Relaxed surfaces of SrGeCu2Se4 (P3121)

Miller indices refer to the conventional cell with roughly a = 6.4 Å, c = 15.9 Å. A slab's termination, or an adsorbate's site, needn't be the most stable one. Unless it was free, the lattice is the bulk crystal's, which may come from another functional.

A (10-12) slab (18 Cu, 9 Ge, 36 Se and 9 Sr atoms), relaxed in r2SCAN+rVV10:
72
Lattice="6.4103 0 0 0 19.4401 0 0 0 28.5645" pbc="T T F"
Se 1.097 9.92 7.849
Se 0.631 16.676 7.967
Se 4.487 7.326 8.052
Se 1.719 3.48 8.48
Cu 6.331 2.199 8.688
Se 3.083 13.609 8.674
Cu 2.516 8.316 8.756
Ge 5.589 9.172 8.877
Sr 1.944 19.33 9.05
Se 5.062 0.397 9.228
Cu 5.259 17.341 9.266
Ge 1.816 15.366 9.515
Sr 6.239 5.429 9.938
Se 4.591 10.825 10.185
Cu 4.556 13.453 10.517
Sr 1.489 11.584 10.565
Se 3.369 16.916 10.569
Cu 2.206 3.043 10.749
Se 1.398 8.082 10.863
Se 0.261 14.44 11.156
Cu 5.701 9.103 11.445
Ge 5.509 1.128 11.488
Se 4.536 3.288 11.56
Se 1.434 1.015 11.885
Cu 2.502 18.356 12.326
Se 4.604 7.014 12.353
Se 1.41 4.58 12.578
Ge 2.251 6.794 12.692
Se 3.481 13.155 12.674
Cu 5.521 4.891 13.133
Se 4.579 19.236 13.215
Cu 1.424 14.241 13.287
Sr 4.859 15.995 13.28
Se 0.02 10.502 13.39
Se 1.622 16.649 13.738
Sr 3.006 2.391 14.282
Ge 4.912 12.111 14.282
Se 1.622 7.574 14.827
Se 0.02 13.721 15.174
Se 4.579 4.987 15.349
Sr 4.859 8.228 15.285
Cu 1.424 9.981 15.278
Cu 5.521 19.331 15.431
Se 3.481 11.067 15.891
Ge 2.251 17.428 15.872
Se 1.41 0.202 15.987
Cu 2.502 5.867 16.239
Se 4.604 17.209 16.212
Se 1.434 3.768 16.68
Se 4.536 1.495 17.005
Ge 5.509 3.655 17.077
Cu 5.701 15.12 17.119
Se 0.261 9.782 17.409
Se 1.398 16.141 17.702
Cu 2.206 1.739 17.815
Se 3.369 7.306 17.996
Cu 4.556 10.769 18.048
Sr 1.489 12.639 17.999
Se 4.591 13.397 18.379
Sr 6.239 18.794 18.627
Ge 1.816 8.857 19.049
Se 5.062 4.385 19.337
Cu 5.259 6.882 19.299
Sr 1.944 4.892 19.515
Ge 5.589 15.051 19.688
Cu 2.516 15.906 19.808
Cu 6.331 2.583 19.876
Se 3.083 10.614 19.89
Se 1.719 1.302 20.085
Se 4.487 16.896 20.513
Se 0.631 7.546 20.597
Se 1.097 14.303 20.715

A (01-11) slab (24 Cu, 12 Ge, 48 Se and 12 Sr atoms), relaxed in r2SCAN+rVV10:
96
Lattice="6.4103 0 0 0 33.7912 0 0 0 25.8865" pbc="T T F"
Se 3.306 0.791 8.018
Ge 2.545 3.046 8.01
Se 1.583 10.609 7.953
Se 4.894 27.194 8.133
Cu 6.044 9.57 8.339
Se 5.777 18.344 8.6
Cu 2.948 26.172 8.581
Se 1.774 6.703 8.662
Se 4.487 31.026 8.828
Se 1.038 14.534 8.902
Se 5.074 23.359 8.992
Se 0.345 3.138 9.134
Cu 2.719 32.6 9.077
Sr 4.921 5.859 9.236
Cu 5.755 16.158 9.219
Ge 2.174 8.907 9.474
Se 3.644 19.758 9.48
Sr 1.884 22.697 9.56
Cu 4.486 2.016 9.689
Ge 5.478 25.578 9.747
Se 4.552 8.986 9.904
Cu 1.335 18.918 9.933
Se 1.447 25.755 10.193
Cu 1.472 4.954 10.317
Sr 6.218 12.013 10.452
Sr 3.173 28.736 10.532
Se 1.344 31.541 10.639
Se 4.412 14.775 10.691
Cu 4.655 21.574 10.671
Ge 5.377 31.805 10.823
Ge 2.043 15.013 10.956
Se 3.482 3.707 11.07
Sr 1.593 1.023 11.157
Se 0.397 20.616 11.327
Se 4.839 0.266 11.454
Se 1.368 9.485 11.672
Se 1.541 17.182 11.745
Sr 4.805 17.952 11.671
Se 0.052 6.029 11.938
Cu 5.661 8.359 11.946
Se 4.707 26.252 11.935
Cu 2.579 25.14 12.24
Se 3.41 22.833 12.315
Se 1.254 13.616 12.738
Se 4.607 30.532 12.704
Ge 5.05 4.326 12.782
Cu 2.282 31.117 12.827
Cu 5.345 14.239 12.858
Cu 2.14 11.329 13.029
Se 4.459 11.952 13.148
Ge 1.844 21.242 13.104
Cu 5.487 28.241 13.06
Se 1.402 28.827 13.182
Cu 5.784 0.428 13.647
Se 0.205 2.734 13.572
Cu 2.456 17.209 13.94
Se 3.258 19.539 13.948
Se 1.502 33.107 13.952
Se 4.746 8.386 14.141
Sr 1.6 7.616 14.216
Se 4.573 16.083 14.214
Se 1.634 25.301 14.432
Se 3.602 4.952 14.56
Sr 4.798 24.545 14.73
Se 0.277 21.861 14.816
Ge 5.248 10.555 14.931
Ge 2.172 27.553 15.064
Cu 1.45 3.993 15.216
Se 1.207 10.793 15.195
Se 4.549 27.818 15.248
Sr 3.013 13.555 15.434
Sr 6.378 30.622 15.354
Cu 4.678 20.614 15.569
Se 4.652 33.604 15.694
Cu 4.54 6.65 15.954
Se 1.346 16.582 15.982
Ge 2.273 33.781 16.14
Cu 1.281 23.552 16.197
Sr 5.089 2.871 16.327
Se 0.439 5.81 16.406
Ge 5.379 16.661 16.412
Cu 2.55 9.41 16.667
Sr 1.716 19.709 16.651
Se 3.55 22.43 16.752
Cu 5.925 26.759 16.81
Se 1.868 2.209 16.895
Se 4.243 11.033 16.985
Se 1.282 28.333 17.059
Se 4.979 18.864 17.224
Se 2.572 7.223 17.287
Cu 6.153 33.187 17.306
Cu 2.839 15.998 17.547
Se 1.689 32.164 17.754
Se 4.788 14.959 17.934
Ge 5.75 22.522 17.877
Se 0.101 24.776 17.868

A (0001) slab (12 Cu, 6 Ge, 24 Se and 6 Sr atoms), relaxed in r2SCAN+rVV10:
48
Lattice="6.4103 0 0 0 11.103 0 0 0 31.3575" pbc="T T F"
Se 1.477 2.848 8.333
Se 4.58 8.642 8.332
Sr 2.778 0.104 8.379
Cu 5.981 2.385 9.612
Cu 2.776 7.925 9.669
Se 4.677 4.298 10.182
Ge 2.329 3.986 10.251
Ge 5.405 9.521 10.349
Se 1.424 6.166 10.419
Se 1.386 9.752 10.529
Se 4.675 0.685 10.592
Cu 5.693 5.975 11.525
Cu 2.449 0.469 11.692
Se 1.619 2.653 12.127
Se 4.795 8.098 12.145
Sr 4.819 2.695 13.039
Sr 1.674 7.965 13.099
Se 6.406 5.371 13.821
Se 3.306 10.966 13.863
Cu 1.526 3.608 14.381
Cu 4.715 9.111 14.366
Se 0.293 1.871 15.584
Ge 1.77 0.008 15.651
Ge 4.975 5.544 15.707
Se 3.53 7.435 15.665
Se 0.325 9.219 15.692
Se 3.498 3.68 15.773
Cu 4.731 1.944 16.977
Cu 1.51 7.544 16.992
Se 3.201 0.18 17.537
Se 0.101 5.688 17.494
Sr 1.614 2.857 18.319
Sr 4.879 8.69 18.259
Se 4.825 2.899 19.23
Se 1.59 8.557 19.212
Cu 5.654 5.082 19.665
Cu 2.488 10.68 19.833
Se 1.47 4.867 20.765
Se 4.591 6.903 20.829
Se 4.629 10.489 20.939
Ge 2.2 7.134 21.008
Ge 5.534 1.566 21.107
Se 1.472 1.253 21.175
Cu 2.776 3.166 21.745
Cu 5.981 8.73 21.689
Se 4.682 2.703 23.024
Sr 5.984 5.447 22.979
Se 1.375 8.013 23.025

A (11-20) slab (24 Cu, 12 Ge, 48 Se and 12 Sr atoms), relaxed in r2SCAN+rVV10 with the first 43 atoms held:
96
Lattice="11.103 0 0 0 15.9575 0 0 0 27.9467" pbc="T T F"
Se 10.488 2.613 11.918
Se 2.787 4.504 11.946
Se 8.316 6.135 11.946
Se 0.615 8.025 11.918
Se 6.818 2.706 11.97
Se 4.285 7.932 11.97
Cu 9.166 12.041 12.099
Cu 1.937 14.554 12.099
Se 2.942 0.816 12.215
Se 8.161 9.823 12.215
Sr 8.542 0 12.256
Sr 2.561 10.638 12.256
Ge 5.552 13.298 12.357
Ge 1.583 2.66 12.82
Ge 9.52 7.979 12.82
Cu 8.719 3.916 12.874
Cu 2.384 6.722 12.874
Cu 5.104 1.403 13.024
Cu 5.999 9.235 13.024
Sr 5.552 5.319 13.486
Se 5.397 11.454 13.836
Se 5.707 15.142 13.836
Se 1.881 13.252 14.11
Se 9.222 13.344 14.11
Se 4.937 2.613 15.123
Se 6.166 8.025 15.123
Se 1.266 2.706 15.175
Se 8.338 4.504 15.151
Se 2.765 6.135 15.151
Se 9.837 7.932 15.175
Cu 3.615 12.041 15.304
Cu 7.488 14.554 15.304
Se 8.493 0.816 15.42
Se 2.61 9.823 15.42
Sr 2.991 0 15.461
Sr 8.113 10.638 15.461
Ge 0 13.298 15.562
Ge 7.135 2.66 16.025
Ge 3.968 7.979 16.025
Cu 3.167 3.916 16.08
Cu 7.936 6.722 16.08
Cu 10.655 1.403 16.229
Cu 0.448 9.235 16.229
Se 9.197 13.178 7.743
Se 1.906 13.418 7.743
Se 4.831 2.444 8.645
Se 6.272 8.195 8.645
Se 1.212 2.704 8.685
Se 8.159 4.588 8.693
Se 2.944 6.05 8.693
Se 9.891 7.934 8.685
Se 8.45 0.955 8.989
Se 2.653 9.684 8.989
Ge 0 13.298 9.101
Sr 2.765 0.162 9.173
Sr 8.338 10.476 9.173
Cu 3.032 11.938 9.183
Cu 8.071 14.658 9.183
Ge 6.964 2.78 9.556
Cu 3.139 3.836 9.614
Cu 7.964 6.802 9.614
Ge 4.139 7.858 9.556
Cu 10.635 1.493 9.768
Cu 0.468 9.146 9.768
Sr 0 5.319 9.988
Se 11.025 11.465 10.669
Se 0.078 15.131 10.669
Se 7.408 13.157 10.876
Se 3.695 13.439 10.876
Sr 0 5.319 16.814
Se 10.983 11.46 17.043
Se 0.12 15.136 17.043
Se 7.396 13.216 17.347
Se 3.707 13.38 17.347
Sr 5.552 5.319 17.953
Cu 8.97 11.724 18.166
Cu 2.133 14.872 18.166
Se 6.776 2.576 18.424
Se 2.682 4.524 18.406
Se 8.421 6.114 18.406
Se 4.327 8.062 18.424
Se 2.997 1.046 18.459
Se 10.624 2.386 18.475
Se 0.479 8.252 18.475
Se 8.106 9.593 18.459
Sr 2.581 10.65 18.452
Sr 8.522 15.946 18.452
Cu 8.846 3.843 18.68
Cu 2.257 6.796 18.68
Ge 5.552 13.298 18.921
Cu 5.206 0.85 19.077
Cu 5.897 9.788 19.077
Ge 1.684 2.649 19.793
Ge 9.419 7.99 19.793
Se 4.954 11.493 20.312
Se 6.149 15.103 20.312

A (01-12) slab (18 Cu, 9 Ge, 36 Se and 9 Sr atoms), relaxed in r2SCAN+rVV10:
72
Lattice="6.4103 0 0 0 19.4401 0 0 0 29.129" pbc="T T F"
Se 4.511 16.928 8.035
Se 4.858 13.18 8.132
Se 0.114 6.336 8.34
Se 3.325 4.075 8.427
Cu 5.632 8.269 8.942
Cu 2.918 12.309 8.86
Se 1.431 17.881 9.519
Se 5.021 1 9.627
Sr 1.884 1.491 9.672
Ge 4.932 5.136 9.705
Ge 5.482 18.1 9.714
Cu 1.739 5.219 9.759
Ge 5.481 12.166 10.125
Sr 3.141 15.314 10.146
Se 4.71 9.846 10.195
Se 1.432 12.068 10.527
Sr 1.709 8.927 10.763
Se 0.029 3.923 11.144
Se 3.605 6.42 11.34
Cu 5.584 1.6 11.841
Cu 2.278 18.041 11.752
Se 4.604 17.476 11.909
Se 4.679 13.203 12.123
Cu 1.562 5.45 12.232
Cu 4.722 8.438 12.202
Se 1.302 0.635 12.559
Cu 2.567 12.187 12.667
Cu 5.463 15.398 12.806
Se 1.377 15.97 12.756
Se 0.294 7.388 13.052
Se 3.254 9.926 13.391
Sr 4.888 4.852 13.922
Se 4.607 1.73 14.037
Ge 2.247 1.887 14.335
Se 1.658 4.209 14.352
Ge 1.753 8.524 14.564
Sr 6.102 18.245 14.564
Se 1.658 12.84 14.777
Ge 2.247 15.162 14.794
Se 4.607 15.319 15.092
Sr 4.888 12.197 15.207
Se 3.254 7.123 15.738
Se 0.294 9.661 16.077
Cu 5.463 1.651 16.323
Se 1.377 1.079 16.373
Cu 2.567 4.862 16.462
Se 1.302 16.414 16.57
Cu 4.722 8.61 16.927
Cu 1.562 11.599 16.897
Se 4.679 3.846 17.006
Se 4.604 19.013 17.22
Cu 5.584 15.449 17.288
Cu 2.278 18.448 17.377
Se 3.605 10.629 17.789
Se 0.029 13.126 17.985
Sr 1.709 8.122 18.366
Se 1.432 4.981 18.602
Se 4.71 7.203 18.934
Sr 3.141 1.735 18.983
Ge 5.481 4.883 19.004
Cu 1.739 11.83 19.37
Ge 4.932 11.913 19.424
Ge 5.482 18.389 19.415
Sr 1.884 15.558 19.457
Se 5.021 16.049 19.502
Se 1.431 18.609 19.61
Cu 5.632 8.78 20.187
Cu 2.918 4.74 20.269
Se 3.325 12.974 20.702
Se 0.114 10.713 20.789
Se 4.858 3.869 20.997
Se 4.511 0.121 21.094

A (20-21) slab (24 Cu, 12 Ge, 48 Se and 12 Sr atoms), relaxed in r2SCAN+rVV10 with the first 36 atoms held:
96
Lattice="6.4103 0 0 3.2052 32.3942 0 0 0 26.2579" pbc="T T F"
Ge 5.496 12.83 11.246
Cu 5.55 8.69 11.339
Se 3.581 1.945 11.472
Cu 1.57 3.239 11.64
Cu 2.495 22.268 11.735
Se 1.417 9.204 11.815
Se 4.594 28.974 11.824
Sr 2.957 26.202 11.965
Se 4.622 10.807 12.116
Se 4.594 23.431 12.107
Cu 8.905 30.137 12.196
Cu 4.775 16.772 12.291
Se 6.786 18.065 12.459
Cu 2.345 11.321 12.591
Ge 2.291 7.181 12.685
Se 4.891 14.414 12.901
Se 4.646 7.172 13.005
Sr 1.727 15.209 13.088
Se 3.307 32.22 13.169
Ge 5.033 1.669 13.333
Se 6.513 3.512 13.496
Sr 4.932 20.523 13.577
Se 7.851 28.56 13.66
Se 8.096 21.318 13.765
Ge 5.496 28.551 13.981
Cu 5.55 24.411 14.074
Se 3.581 17.667 14.207
Cu 7.98 18.96 14.374
Cu 5.7 5.595 14.47
Se 7.828 24.925 14.549
Se 1.388 12.301 14.558
Sr 6.162 9.53 14.7
Se 1.388 6.758 14.842
Cu 5.7 13.464 14.93
Se 4.622 26.528 14.851
Cu 1.57 0.099 15.026
Se 3.166 0.707 7.607
Se 3.382 4.67 7.743
Ge 2.318 2.728 8.229
Se 5.106 22.141 8.183
Se 4.452 29.605 8.231
Sr 8.327 21.393 8.472
Se 6.933 18.675 8.629
Se 4.673 25.779 8.874
Se 4.887 7.887 9.143
Se 4.608 13.105 9.087
Cu 8.821 25.502 9.051
Cu 3.035 6.493 9.199
Ge 8.857 29.358 9.252
Cu 4.581 1.272 9.418
Cu 5.22 20.067 9.38
Se 7.59 27.454 9.381
Sr 3.195 10.335 9.508
Se 0.37 2.483 9.584
Cu 5.273 27.915 9.752
Ge 5.43 23.77 9.885
Cu 2.84 14.381 10.024
Se 7.94 31.226 10.241
Se 3.429 16.58 10.29
Se 7.804 23.809 10.262
Sr 4.807 31.981 10.318
Ge 1.81 18.276 10.552
Sr 5.127 5.032 10.721
Se 3.349 20.142 10.831
Se 1.434 12.74 10.894
Se 1.809 5.6 11.003
Se 3.558 1.34 15.16
Ge 8.613 22.886 15.487
Cu 8.71 27.137 15.472
Se 5.038 30.147 15.692
Se 6.56 15.585 15.845
Se 4.576 23.002 15.775
Sr 8.413 30.954 15.901
Ge 5.014 17.447 16.115
Sr 1.605 3.606 16.226
Se 4.659 4.391 16.418
Se 4.618 11.895 16.413
Se 6.614 19.162 16.369
Cu 5.273 2.064 16.601
Cu 5.969 21.352 16.639
Ge 2.239 11.929 16.774
Cu 2.112 7.755 16.943
Cu 6.377 28.801 16.934
Se 0.665 0.814 17.193
Sr 6.377 25.324 17.168
Ge 5.709 6.282 17.274
Se 4.432 8.201 17.25
Cu 2.022 15.641 17.294
Cu 5.633 10.173 17.604
Se 7.757 22.578 17.638
Se 8.165 27.74 17.711
Se 1.492 9.908 17.778
Se 3.731 17.04 18.041
Sr 5.126 14.321 18.194
Se 1.276 5.983 18.352
Se 1.907 13.557 18.476

A (11-22) slab (24 Cu, 12 Ge, 48 Se and 12 Sr atoms), relaxed in r2SCAN+rVV10 with the first 38 atoms held:
96
Lattice="11.103 0 0 0 17.1969 0 0 0 26.8122" pbc="T T F"
Se 4.285 5.629 11.366
Se 0.615 5.734 11.352
Se 10.948 9.395 11.437
Sr 2.991 14.164 11.649
Sr 5.552 2.639 11.799
Cu 2.384 4.169 11.754
Se 8.493 14.936 11.915
Ge 9.52 5.355 12.172
Se 8.161 7.292 12.298
Se 4.937 16.715 12.309
Se 3.671 11.048 12.396
Se 7.432 10.961 12.361
Se 1.266 16.781 12.392
Sr 2.561 8.033 12.64
Cu 5.999 6.445 12.83
Se 0.155 12.818 12.811
Cu 10.655 15.179 12.885
Se 8.338 1.261 13.04
Cu 9.166 9.394 13.018
Ge 7.135 16.421 13.164
Se 2.765 2.775 13.648
Cu 3.167 0.37 13.682
Ge 5.552 10.463 13.725
Cu 1.937 11.725 13.955
Se 9.837 4.434 14.34
Se 6.166 4.54 14.326
Se 5.397 8.201 14.411
Sr 8.542 12.969 14.623
Cu 7.936 2.974 14.729
Sr 0 1.444 14.773
Se 2.942 13.741 14.889
Ge 3.968 4.16 15.147
Se 2.61 6.097 15.272
Se 1.881 9.767 15.335
Se 10.488 15.52 15.283
Se 9.222 9.853 15.37
Se 6.818 15.587 15.366
Sr 8.113 6.838 15.614
Se 2.832 5.424 7.422
Se 9.808 6.981 8.245
Ge 4.553 12.727 8.214
Se 6.236 7.074 8.326
Cu 3.116 3.48 8.427
Se 5.509 10.606 8.357
Cu 2.45 13.97 8.615
Sr 0.008 4.236 8.821
Se 2.917 16.188 8.806
Sr 8.276 15.665 9.03
Ge 4.074 6.58 9.112
Se 10.389 0.832 9.166
Se 6.616 0.962 9.237
Cu 7.971 5.844 9.246
Se 1.698 11.911 9.2
Se 9.171 12.286 9.37
Se 2.639 8.443 9.5
Sr 8.108 9.24 9.67
Cu 0.371 7.629 9.756
Cu 3.638 10.647 9.782
Se 5.709 14.034 9.917
Cu 5.117 16.433 9.888
Ge 1.402 0.324 10.104
Se 2.752 2.288 10.258
Cu 8.514 1.435 10.604
Se 8.377 3.959 10.608
Ge 10.995 11.681 10.741
Cu 7.5 12.889 10.965
Se 5.782 11.681 15.744
Cu 0.383 5.302 15.897
Cu 5.052 13.999 15.959
Se 2.833 0.012 16.073
Cu 3.689 8.301 16.109
Ge 1.56 15.134 16.249
Se 8.404 1.614 16.659
Ge 0.017 9.366 16.778
Cu 8.626 16.266 16.802
Cu 6.744 3.464 16.885
Cu 7.495 10.513 16.914
Cu 2.256 2.024 17.093
Se 4.36 3.319 17.384
Sr 5.664 0.248 17.516
Se 0.546 3.515 17.538
Se 10.767 7.081 17.487
Sr 3.142 11.657 17.485
Se 8.691 12.471 17.885
Sr 2.586 5.899 18.234
Se 6.972 8.644 18.225
Cu 10.985 12.686 18.2
Se 4.452 8.48 18.309
Se 5.144 14.386 18.336
Ge 7.488 14.404 18.325
Se 1.512 14.318 18.423
Se 7.953 4.712 18.491
Cu 8.569 6.958 18.474
Ge 9.473 2.774 18.687
Se 0.495 10.482 18.769
Se 8.402 16.304 19.185

A (21-30) slab (30 Cu, 15 Ge, 60 Se and 15 Sr atoms), relaxed in r2SCAN+rVV10 with the first 50 atoms held:
120
Lattice="15.9575 0 0 0 16.9601 0 0 0 27.0562" pbc="T T F"
Se 2.706 0.24 11.438
Cu 6.722 4.765 11.489
Ge 13.298 1.557 11.579
Se 6.135 15.724 11.699
Se 13.344 9.186 11.897
Se 9.823 15.927 11.933
Cu 12.041 14.919 12.009
Sr 0 15.561 12.045
Cu 1.403 2.122 12.15
Se 2.613 13.586 12.081
Cu 9.235 1.243 12.319
Se 8.025 12.379 12.313
Se 13.252 5.493 12.607
Sr 5.319 1.77 12.688
Cu 14.554 11.115 12.741
Cu 3.916 15.505 12.686
Se 4.504 10.251 12.752
Ge 7.979 14.708 12.784
Se 11.454 1.989 13.003
Se 0.816 10.15 13.045
Sr 10.638 10.532 13.013
Se 15.142 1.684 13.061
Se 7.932 8.784 13.058
Ge 2.66 11.599 13.383
Se 2.706 6.298 13.537
Cu 6.722 10.822 13.587
Ge 13.298 7.614 13.678
Se 6.135 4.822 13.797
Se 9.823 5.024 14.031
Se 13.344 15.244 13.995
Cu 12.041 4.016 14.108
Sr 0 4.658 14.143
Se 2.613 2.683 14.179
Cu 1.403 8.18 14.248
Se 8.025 1.476 14.411
Cu 9.235 7.301 14.417
Se 13.252 11.55 14.706
Cu 14.554 0.212 14.84
Cu 3.916 4.602 14.784
Sr 5.319 7.827 14.787
Ge 7.979 3.805 14.882
Se 4.504 16.309 14.85
Se 11.454 8.046 15.101
Se 0.816 16.207 15.143
Sr 10.638 16.589 15.111
Se 15.142 7.741 15.16
Se 7.932 14.841 15.156
Ge 2.66 0.696 15.481
Se 2.706 12.355 15.635
Cu 6.722 16.879 15.685
Se 13.256 14.003 7.729
Se 4.639 15.319 8.243
Se 13.439 10.271 8.457
Se 0.917 14.889 8.632
Se 8.027 13.53 8.694
Cu 14.67 15.403 9.015
Sr 10.623 14.997 9.053
Se 2.704 11.108 9.211
Ge 13.337 12.397 9.438
Ge 2.81 16.01 9.381
Cu 6.576 15.093 9.501
Se 6 9.334 9.601
Se 13.189 3.115 9.828
Se 9.653 9.789 9.816
Se 2.421 7.539 9.888
Cu 11.907 9.455 10.037
Sr 0.172 9.696 10.045
Cu 1.473 12.938 10.016
Se 8.17 6.151 10.2
Cu 9.128 12.07 10.188
Sr 5.342 12.333 10.324
Se 13.167 16.402 10.492
Cu 3.78 9.38 10.568
Se 4.545 4.235 10.673
Ge 7.855 8.417 10.67
Se 0.958 4.07 10.827
Se 7.891 2.617 10.925
Cu 14.673 4.518 10.997
Se 15.15 12.655 10.998
Se 11.493 12.787 10.959
Sr 10.454 4.266 11.067
Ge 2.746 5.633 11.211
Cu 11.694 10.237 15.844
Ge 13.333 13.67 15.82
Se 6.099 10.929 15.932
Sr 0.068 10.764 16.018
Se 9.59 11.149 16.007
Se 13.39 4.256 16.134
Cu 3.902 10.322 16.313
Se 2.352 8.641 16.48
Cu 1.446 14.256 16.452
Cu 14.868 5.972 16.643
Se 8.239 7.688 16.606
Cu 9.241 13.399 16.62
Se 13.244 0.606 16.854
Sr 5.264 13.905 16.924
Se 4.524 5.561 16.957
Sr 10.673 5.62 16.995
Sr 5.305 2.683 17.086
Se 1.055 5.2 17.09
Cu 6.809 5.961 17.137
Se 8.09 3.891 17.313
Se 15.197 13.578 17.271
Se 11.485 13.965 17.256
Ge 7.911 10.062 17.425
Se 2.566 1.513 17.763
Cu 11.709 16.168 17.894
Se 9.582 0.138 18.042
Ge 13.311 2.719 18.025
Se 6.048 16.921 18.023
Cu 0.811 3.158 18.114
Ge 2.647 6.767 18.157
Sr 0.078 16.543 18.174
Cu 9.792 2.412 18.25
Cu 3.764 16.425 18.284
Se 7.89 13.618 18.549
Se 2.543 14.522 18.56
Se 11.497 3.591 19.26
Ge 7.901 15.872 19.398
Se 15.115 2.373 19.503

A (01-11) slab (12 Cu, 6 Ge, 24 Se and 6 Sr atoms), relaxed in r2SCAN+rVV10 with the first 18 atoms held:
48
Lattice="6.4103 0 0 -3.2052 16.8956 0 0 0 25.7951" pbc="T T F"
Ge 2.291 14.904 10.943
Se 3.581 3.674 11.182
Sr 1.727 0.983 11.398
Se 4.891 0.196 11.62
Se 1.388 9.518 11.791
Cu -0.71 8.32 12.031
Se 0.102 6.027 12.191
Se 1.417 13.558 12.686
Ge 5.033 4.336 12.943
Cu -0.86 14.238 12.852
Cu 2.345 11.33 13.035
Se -1.788 12.01 13.201
Se 0.102 2.645 13.696
Cu 5.7 0.352 13.855
Se -1.817 16.05 14.095
Se -1.519 8.476 14.266
Sr 1.727 7.689 14.488
Se 3.581 4.998 14.704
Se 1.62 10.421 7.976
Se 3.426 0.843 8.094
Ge 2.608 3.07 8.176
Cu -0.332 9.413 8.413
Se 1.841 6.615 8.884
Se 1.421 14.207 8.897
Cu -0.357 15.761 9.134
Se 0.435 3.083 9.352
Sr 5.029 5.846 9.424
Ge 2.209 8.841 9.621
Cu 4.599 1.951 9.84
Se 4.587 8.987 10.029
Sr -0.077 11.941 10.437
Cu 1.509 4.905 10.581
Se -1.756 14.707 10.676
Ge -1.001 10.645 15.015
Cu 1.406 3.975 15.31
Se 1.378 10.855 15.266
Sr 3.103 13.594 15.444
Se 1.368 16.606 15.858
Cu 4.624 6.674 16.089
Ge -1.017 16.773 16.264
Sr 5.032 2.81 16.441
Se 0.465 5.796 16.544
Cu 2.713 9.505 16.823
Se 1.81 2.119 16.974
Se -2.009 11.148 17.066
Se 2.71 7.31 17.444
Cu 2.869 16.135 17.452
Se -1.582 15.134 17.871

A (10-11) slab (12 Cu, 6 Ge, 24 Se and 6 Sr atoms), relaxed in r2SCAN+rVV10 with the first 18 atoms held:
48
Lattice="6.4103 0 0 3.2052 16.8956 0 0 0 25.5241" pbc="T T F"
Ge 2.291 6.232 10.883
Se 4.622 9.902 10.909
Se 6.513 2.48 11.09
Se 4.646 6.171 11.198
Cu 2.345 10.332 11.461
Cu 4.775 15.76 12.047
Se 4.891 13.335 12.267
Se 3.581 0.114 12.422
Cu 5.7 4.378 12.388
Sr 8.137 14.089 12.581
Se 1.388 5.466 12.943
Sr 6.162 8.224 13.252
Se 7.799 10.981 13.561
Sr 1.727 2.358 13.923
Cu 5.7 12.069 14.116
Se 3.581 16.333 14.082
Se 4.891 3.112 14.237
Cu 4.775 0.687 14.457
Se 4.7 7.348 7.534
Se 4.477 12.64 8.229
Sr 3.111 9.762 8.272
Se 3.742 1.472 8.71
Sr 5.027 4.461 8.735
Se 1.846 4.91 8.964
Cu 2.743 13.766 9.409
Cu 5.524 7.845 9.619
Cu 2.013 2.644 9.72
Se 7.76 11.981 9.983
Se 3.355 15.879 10.079
Ge 5.387 12.064 10.298
Se 7.742 8.344 10.443
Ge 4.984 0.701 10.543
Cu 2.238 6.151 15.128
Se 4.631 10.289 15.343
Se 4.578 6.4 15.445
Se 6.555 14.071 15.356
Ge 2.25 10.27 15.693
Ge 5.037 15.881 15.954
Cu 5.57 8.327 16.229
Se 7.868 8.13 16.279
Ge 5.125 4.202 16.398
Se 3.483 0.646 16.478
Se 1.252 4.462 16.524
Cu 2.946 2.902 16.757
Cu 8.443 13.901 16.778
Sr 5.128 12.41 17.471
Se 8.327 11.656 17.61
Se 3.744 15.144 17.771

A (10-10) slab (12 Cu, 6 Ge, 24 Se and 6 Sr atoms), relaxed in r2SCAN+rVV10 with the first 19 atoms held:
48
Lattice="6.4103 0 0 0 15.9575 0 0 0 25.8516" pbc="T T F"
Sr 1.727 5.319 10.876
Se 4.891 6.135 10.924
Se 4.622 9.823 11.079
Se 1.417 11.454 11.101
Sr 4.932 0 11.305
Se 1.686 15.142 11.256
Cu 5.55 12.041 11.482
Cu 4.775 3.916 11.929
Se 0.376 2.613 11.985
Ge 5.496 7.979 12.283
Se 1.441 8.025 12.6
Se 4.594 13.344 13.252
Cu 2.495 14.554 13.419
Se 3.307 4.504 13.711
Ge 1.828 2.66 13.866
Sr 2.957 10.638 13.866
Se 3.307 0.816 14.021
Cu 2.495 6.722 14.314
Se 4.594 7.932 14.481
Se 1.309 13.205 7.66
Se 0.275 4.635 7.993
Se 0.293 0.803 8.054
Cu 5.962 14.625 8.446
Se 1.621 8.039 8.598
Sr 6.354 10.506 8.619
Ge 5.643 2.765 8.748
Cu 6.209 6.708 9.063
Se 4.57 13.143 9.558
Ge 2.193 13.293 9.821
Cu 1.29 1.391 10.135
Se 3.674 2.644 10.067
Cu 2.303 9.139 10.585
Se 1.439 13.384 15.241
Ge 5.465 13.394 15.512
Se 0.241 2.683 15.655
Cu 4.616 1.405 15.954
Sr 4.75 5.093 16.419
Se 1.409 5.918 16.404
Cu 5.31 9.268 16.381
Se 1.212 9.794 16.602
Cu 2.414 11.79 16.605
Sr 1.857 0.195 16.786
Se 4.687 11.531 16.777
Cu 1.948 3.64 16.968
Ge 2.473 7.907 16.99
Se 5.037 15.208 16.955
Se 3.735 2.558 17.869
Se 4.456 7.787 18.092
